Relaxed surfaces of MgPdTe (F-43m)

Miller indices refer to the conventional cell with roughly a = 6.3 Å. A slab's termination, or an adsorbate's site, needn't be the most stable one. Unless it was free, the lattice is the bulk crystal's, which may come from another functional.

A (100) slab (10 Mg, 10 Pd and 10 Te atoms), relaxed in r2SCAN+rVV10:
30
Lattice="6.3359 0 0 0 6.3359 0 0 0 30.1598" pbc="T T F"
Pd 1.584 4.752 7.791
Te 6.194 0.141 8.6
Te 3.31 3.027 8.6
Mg 3.228 0.059 8.923
Mg 6.276 3.109 8.923
Pd 1.584 1.584 10.371
Pd 4.752 4.752 10.375
Te 0.008 3.174 11.942
Mg 3.162 3.173 11.862
Mg 0.006 6.331 11.862
Te 3.16 6.329 11.942
Pd 4.752 1.584 13.493
Pd 1.584 4.752 13.514
Mg 3.172 0 15.08
Te 6.33 0 15.08
Te 3.174 3.168 15.08
Mg 6.332 3.168 15.08
Pd 1.584 1.584 16.646
Pd 4.752 4.752 16.667
Te 3.16 0.006 18.218
Te 0.008 3.162 18.218
Mg 0.006 0.005 18.298
Mg 3.162 3.163 18.298
Pd 4.752 1.584 19.785
Pd 1.584 4.752 19.788
Mg 6.276 3.227 21.237
Mg 3.228 6.277 21.237
Te 3.31 3.309 21.56
Te 6.194 6.195 21.56
Pd 1.584 1.584 22.369

A (100) slab (5 Mg, 5 Pd and 5 Te atoms), relaxed in r2SCAN+rVV10 with the first 6 atoms held:
15
Lattice="4.4802 0 0 0 4.4802 0 0 0 28.5758" pbc="T T F"
Pd 0 2.24 11.912
Mg 0 0 13.496
Te 2.24 2.24 13.496
Pd 2.24 0 15.08
Te 0 0 16.664
Mg 2.24 2.24 16.664
Te 2.24 2.24 7.037
Mg 0 0 7.345
Pd 2.24 0 8.765
Mg 2.24 2.24 10.263
Te 0 0 10.365
Pd 0 2.24 18.198
Mg 0 0 19.727
Te 2.24 2.24 19.909
Pd 2.24 0 21.098

A (110) slab (7 Mg, 7 Pd and 7 Te atoms), relaxed in r2SCAN+rVV10:
21
Lattice="4.4802 0 0 0 6.3359 0 0 0 27.7605" pbc="T T F"
Te 0 6.242 7.036
Pd 2.24 1.517 7.35
Mg 0 3.039 7.364
Te 2.24 3.204 9.381
Mg 2.24 6.306 9.379
Pd 0 4.807 9.463
Te 0 0.054 11.649
Pd 2.24 1.636 11.634
Mg 0 3.213 11.649
Mg 2.24 0.052 13.88
Te 2.24 3.216 13.88
Pd 0 4.807 13.88
Te 0 0.054 16.112
Pd 2.24 1.636 16.127
Mg 0 3.213 16.111
Pd 0 4.807 18.297
Te 2.24 3.204 18.38
Mg 2.24 6.306 18.381
Pd 2.24 1.517 20.41
Mg 0 3.039 20.396
Te 0 6.242 20.724

A (210) slab (10 Mg, 10 Pd and 10 Te atoms), relaxed in r2SCAN+rVV10 with the first 12 atoms held:
30
Lattice="6.3359 0 0 -3.168 7.0838 0 0 0 27.7792" pbc="T T F"
Te 0 5.667 11.41
Mg 3.168 5.667 11.41
Pd -1.584 3.542 12.119
Te 0 1.417 12.827
Mg 3.168 1.417 12.827
Pd 1.584 6.375 13.535
Mg 0 4.25 14.244
Te 3.168 4.25 14.244
Pd 1.584 2.125 14.952
Mg 0 0 15.661
Te 3.168 0 15.661
Pd -1.584 4.959 16.369
Te 0.057 4.306 7.144
Mg 3.591 4.46 7.599
Pd 4.797 2.164 8.088
Te 0.082 0.046 8.425
Mg 0.019 6.981 8.558
Pd 1.665 4.983 9.363
Te 3.145 2.772 10.014
Mg 0.073 2.897 9.989
Pd 1.547 0.675 10.7
Mg 3.252 2.784 17.074
Te 0.04 2.882 17.082
Pd 4.783 0.702 17.69
Mg 0.165 5.662 18.395
Te 3.234 5.675 18.613
Pd 1.713 3.467 19.037
Mg 0.052 1.482 19.684
Te 3.5 1.659 20.082
Pd -1.328 6.784 20.144

A (331) slab (10 Mg, 10 Pd and 10 Te atoms), relaxed in r2SCAN+rVV10 with the first 12 atoms held:
30
Lattice="4.4802 0 0 2.2401 9.7643 0 0 0 28.1288" pbc="T T F"
Mg 4.48 4.111 11.521
Pd 2.24 2.57 11.884
Te 4.48 1.028 12.247
Mg 2.24 7.709 12.974
Pd 4.48 6.167 13.338
Te 2.24 4.625 13.701
Mg 2.24 1.542 14.428
Pd 0 0 14.791
Te 4.48 8.223 15.155
Mg 4.48 5.139 15.881
Pd 2.24 3.597 16.245
Te 4.48 2.056 16.608
Mg 4.48 2.752 7.601
Pd 2.24 1.355 7.828
Te 2.24 9.545 7.759
Mg 2.24 6.695 8.576
Pd 4.48 5.11 8.976
Te 2.24 3.588 9.305
Mg 2.24 0.397 10.179
Pd 2.24 8.72 10.469
Te 4.48 7.146 10.764
Mg 2.24 8.797 17.488
Pd 4.48 7.229 17.629
Te 2.24 5.706 17.966
Mg 2.24 2.412 18.872
Pd 4.48 1.035 19.164
Te 4.48 9.161 19.624
Mg 4.48 6.018 20.037
Pd 2.24 4.542 20.314
Te 4.48 3.204 20.991
